Relaxed crystal structures

InGa7N8 (Cm), relaxed in r2SCANh:
{"group": "Cm", "cell": {"a": 10.476, "b": 6.441, "c": 7.649, "beta": 133.12}, "sites": [["In", "2a", 0, 0, 0], ["Ga", "2a", 0.0866, 0, 0.6668], ["Ga", "2a", 0.5012, 0, 0.0054], ["Ga", "2a", 0.5781, 0, 0.6663], ["Ga", "4b", 0.2498, 0.2525, 0.5025], ["Ga", "4b", 0.3364, 0.2495, 0.1728], ["N", "2a", 0.2018, 0, 0.0008], ["N", "2a", 0.2749, 0, 0.6686], ["N", "2a", 0.6902, 0, 0.0039], ["N", "2a", 0.7548, 0, 0.6492], ["N", "4b", 0.0248, 0.2635, 0.1805], ["N", "4b", 0.4377, 0.2522, 0.5036]]}

InGa2Ta3N8 (R-3m), relaxed in r2SCANh:
{"group": "R-3m", "cell": {"a": 6.171, "c": 15.104}, "sites": [["In", "3a", 0, 0, 0], ["Ta", "9d", 0.5, 0, 0.5], ["Ga", "6c", 0, 0, 0.3806], ["N", "6c", 0, 0, 0.2433], ["N", "18h", 0.1616, -0.1616, 0.0927]]}

InGa2Ta3N8 (P4332), no spin, relaxed in r2SCANh:
{"group": "P4_332", "cell": {"a": 8.719}, "sites": [["In", "4b", 0.625, 0.625, 0.625], ["Ta", "12d", 0.125, 0.3726, 0.8774], ["Ga", "8c", 0.997, 0.997, 0.997], ["N", "8c", 0.3864, 0.3864, 0.3864], ["N", "24e", 0.1118, 0.1359, 0.3842]]}

GaTh3N5 (P4/ncc), relaxed in r2SCANh:
{"group": "P4/ncc", "origin": 1, "cell": {"a": 6.895, "c": 11.318}, "sites": [["Th", "8f", 0.183, 0.183, 0.25], ["Th", "4c", 0, 0.5, 0.0124], ["Ga", "4b", 0, 0, 0], ["N", "16g", 0.1909, 0.1013, -0.11], ["N", "4c", 0, 0.5, 0.3023]]}

InTh3N5 (P4/ncc), relaxed in r2SCANh:
{"group": "P4/ncc", "origin": 1, "cell": {"a": 7.114, "c": 11.666}, "sites": [["Th", "8f", 0.1907, 0.1907, 0.25], ["Th", "4c", 0, 0.5, 0.0224], ["In", "4b", 0, 0, 0], ["N", "16g", 0.2083, 0.0862, -0.119], ["N", "4c", 0, 0.5, 0.3172]]}

GaPa3N6 (Cmc21), relaxed in r2SCANh:
{"group": "Cmc2_1", "cell": {"a": 9.047, "b": 11.406, "c": 5.376}, "sites": [["Pa", "8b", 0.1934, 0.1111, 0.42], ["Pa", "4a", 0, 0.3933, 0.3811], ["Ga", "4a", 0, 0.194, -0.0357], ["N", "8b", 0.1591, 0.2725, 0.1537], ["N", "8b", 0.3408, -0.018, 0.6516], ["N", "4a", 0, 0.0476, 0.1531], ["N", "4a", 0, 0.2134, 0.6094]]}

InPa3N6 (Ia-3), relaxed in r2SCANh:
{"group": "Ia-3", "cell": {"a": 10.733}, "sites": [["In", "8b", 0.25, 0.25, 0.25], ["Pa", "24d", 0.4683, 0, 0.25], ["N", "48e", 0.3894, 0.1483, 0.3865]]}

La2GaN3 (C2/c), relaxed in r2SCANh:
{"group": "C2/c", "cell": {"a": 5.708, "b": 10.917, "c": 11.972, "beta": 86.54}, "sites": [["La", "8f", 0.2399, 0.7068, 0.1509], ["La", "8f", 0.2392, 0.3946, 0.0749], ["Ga", "8f", 0.2312, 1.0015, 0.1628], ["N", "4e", 0, 0.9024, 0.25], ["N", "4e", 0, 0.507, 0.25], ["N", "8f", 0.1742, 0.1768, 0.1297], ["N", "8f", 0.2822, 0.8995, 0.0288]]}

La2InN3 (C2/c), relaxed in r2SCANh:
{"group": "C2/c", "cell": {"a": 5.991, "b": 11.238, "c": 12.382, "beta": 85.62}, "sites": [["La", "8f", 0.2317, 0.7061, 0.1439], ["La", "8f", 0.217, 0.3884, 0.0749], ["In", "8f", 0.2194, 0.0026, 0.1607], ["N", "4e", 0, 0.8779, 0.25], ["N", "4e", 0, 0.532, 0.25], ["N", "8f", 0.1474, 0.1836, 0.1156], ["N", "8f", 0.3156, 0.8923, 0.0232]]}

GaTh3N5 (Pnma), no spin, relaxed in r2SCANh:
{"group": "Pnma", "cell": {"a": 9.917, "b": 7.823, "c": 6.78}, "sites": [["Th", "8d", 0.1761, 0.9661, 0.0675], ["Th", "4c", 0.9785, 0.25, 0.397], ["Ga", "4c", 0.1074, 0.25, 0.7953], ["N", "8d", 0.0859, 0.0301, 0.6882], ["N", "4c", 0.3027, 0.25, 0.8425], ["N", "4c", 1.0071, 0.25, 0.0317], ["N", "4c", 0.2227, 0.25, 0.365]]}

La3GaN4 (Pmc21), relaxed in r2SCAN:
{"group": "Pmc2_1", "cell": {"a": 8.575, "b": 5.61, "c": 5.722}, "sites": [["La", "4c", 0.285, 0.7491, 0.49], ["La", "2a", 0, 0.7448, 0.9864], ["Ga", "2b", 0.5, 0.7107, 1.0058], ["N", "2b", 0.5, 0.5669, 0.7071], ["N", "4c", 0.281, 0.8218, 0.0447], ["N", "2a", 0, 0.6962, 0.5584]]}

La2InN3 (Pnma), relaxed in r2SCAN:
{"group": "Pnma", "cell": {"a": 7.727, "b": 3.604, "c": 14.091}, "sites": [["La", "4c", 0.3848, 0.25, 0.7228], ["La", "4c", 0.3172, 0.25, 0.4404], ["In", "4c", 0.4072, 0.25, 0.1042], ["N", "4c", 0.3489, 0.25, 0.2635], ["N", "4c", 0.1332, 0.25, 0.0681], ["N", "4c", -0.0711, 0.25, 0.5952]]}

La2GaN3 (Pnma), no spin, relaxed in r2SCANh:
{"group": "Pnma", "cell": {"a": 7.283, "b": 3.539, "c": 14.107}, "sites": [["La", "4c", 0.4155, 0.25, 0.7174], ["La", "4c", 0.2758, 0.25, 0.4541], ["Ga", "4c", 0.3793, 0.25, 0.1277], ["N", "4c", 0.3281, 0.25, 0.2668], ["N", "4c", 0.1371, 0.25, 0.0683], ["N", "4c", 0.9922, 0.25, 0.6016]]}

Nd2InN3 (Pnma), relaxed in r2SCAN:
{"group": "Pnma", "cell": {"a": 7.69, "b": 3.537, "c": 13.723}, "sites": [["Nd", "4c", 0.3783, 0.25, 0.7235], ["Nd", "4c", 0.3232, 0.25, 0.4398], ["In", "4c", 0.4118, 0.25, 0.0999], ["N", "4c", 0.3547, 0.25, 0.2623], ["N", "4c", 0.1339, 0.25, 0.0695], ["N", "4c", 0.9188, 0.25, 0.5923]]}

Ac2InN3 (Pnma), relaxed in r2SCAN:
{"group": "Pnma", "cell": {"a": 7.834, "b": 3.728, "c": 14.763}, "sites": [["Ac", "4c", 0.3972, 0.25, 0.7212], ["Ac", "4c", 0.3028, 0.25, 0.4447], ["In", "4c", 0.3987, 0.25, 0.1138], ["N", "4c", 0.3437, 0.25, 0.2648], ["N", "4c", 0.1349, 0.25, 0.0669], ["N", "4c", 0.9471, 0.25, 0.5991]]}

InPa3N6 (Cmc21), relaxed in r2SCANh:
{"group": "Cmc2_1", "cell": {"a": 9.068, "b": 11.392, "c": 5.563}, "sites": [["Pa", "8b", 0.196, 0.1116, 0.42], ["Pa", "4a", 0, 0.3946, 0.3744], ["In", "4a", 0, 0.1818, -0.0538], ["N", "8b", 0.1658, 0.2735, 0.1617], ["N", "8b", 0.3409, -0.0184, 0.6453], ["N", "4a", 0, 0.0341, 0.1906], ["N", "4a", 0, 0.2171, 0.5776]]}

In3GaPa12N24 (Cm), relaxed in r2SCAN:
{"group": "Cm", "cell": {"a": 11.444, "b": 9.087, "c": 11.05, "beta": 89.82}, "sites": [["Pa", "4b", 0.1117, 0.1939, 0.21], ["Pa", "4b", 0.1129, 0.1938, 0.7027], ["Pa", "4b", 0.8887, 0.1961, 0.454], ["Pa", "4b", 0.8906, 0.1972, 0.9559], ["Pa", "2a", 0.3948, 0, 0.1861], ["Pa", "2a", 0.3959, 0, 0.6826], ["Pa", "2a", 0.6064, 0, 0.4342], ["Pa", "2a", 0.6067, 0, 0.9335], ["In", "2a", 0.1849, 0, 0.9696], ["Ga", "2a", 0.1941, 0, 0.4778], ["In", "2a", 0.815, 0, 0.2173], ["In", "2a", 0.8177, 0, 0.7204], ["N", "4b", 0.2752, 0.165, 0.0807], ["N", "4b", 0.2731, 0.1596, 0.5702], ["N", "4b", 0.7253, 0.1651, 0.3273], ["N", "4b", 0.7279, 0.1682, 0.8261], ["N", "4b", 0.9823, 0.3415, 0.3196], ["N", "4b", 0.9829, 0.3409, 0.8192], ["N", "4b", 0.0186, 0.3412, 0.569], ["N", "4b", 0.0196, 0.3406, 0.0697], ["N", "2a", 0.0369, 0, 0.0906], ["N", "2a", 0.0488, 0, 0.578], ["N", "2a", 0.9624, 0, 0.3365], ["N", "2a", 0.9703, 0, 0.8343], ["N", "2a", 0.2158, 0, 0.3029], ["N", "2a", 0.2193, 0, 0.7838], ["N", "2a", 0.786, 0, 0.535], ["N", "2a", 0.7857, 0, 0.0316]]}

GaTa3N6 (Cmc21), relaxed in r2SCANh:
{"group": "Cmc2_1", "cell": {"a": 8.158, "b": 10.172, "c": 5.11}, "sites": [["Ta", "8b", 0.1886, 0.102, 0.42], ["Ta", "4a", 0, 0.4013, 0.3258], ["Ga", "4a", 0, 0.198, -0.0826], ["N", "8b", 0.1693, 0.2761, 0.1319], ["N", "8b", 0.3379, -0.0313, 0.6224], ["N", "4a", 0, 0.0301, 0.0895], ["N", "4a", 0, 0.2217, 0.552]]}
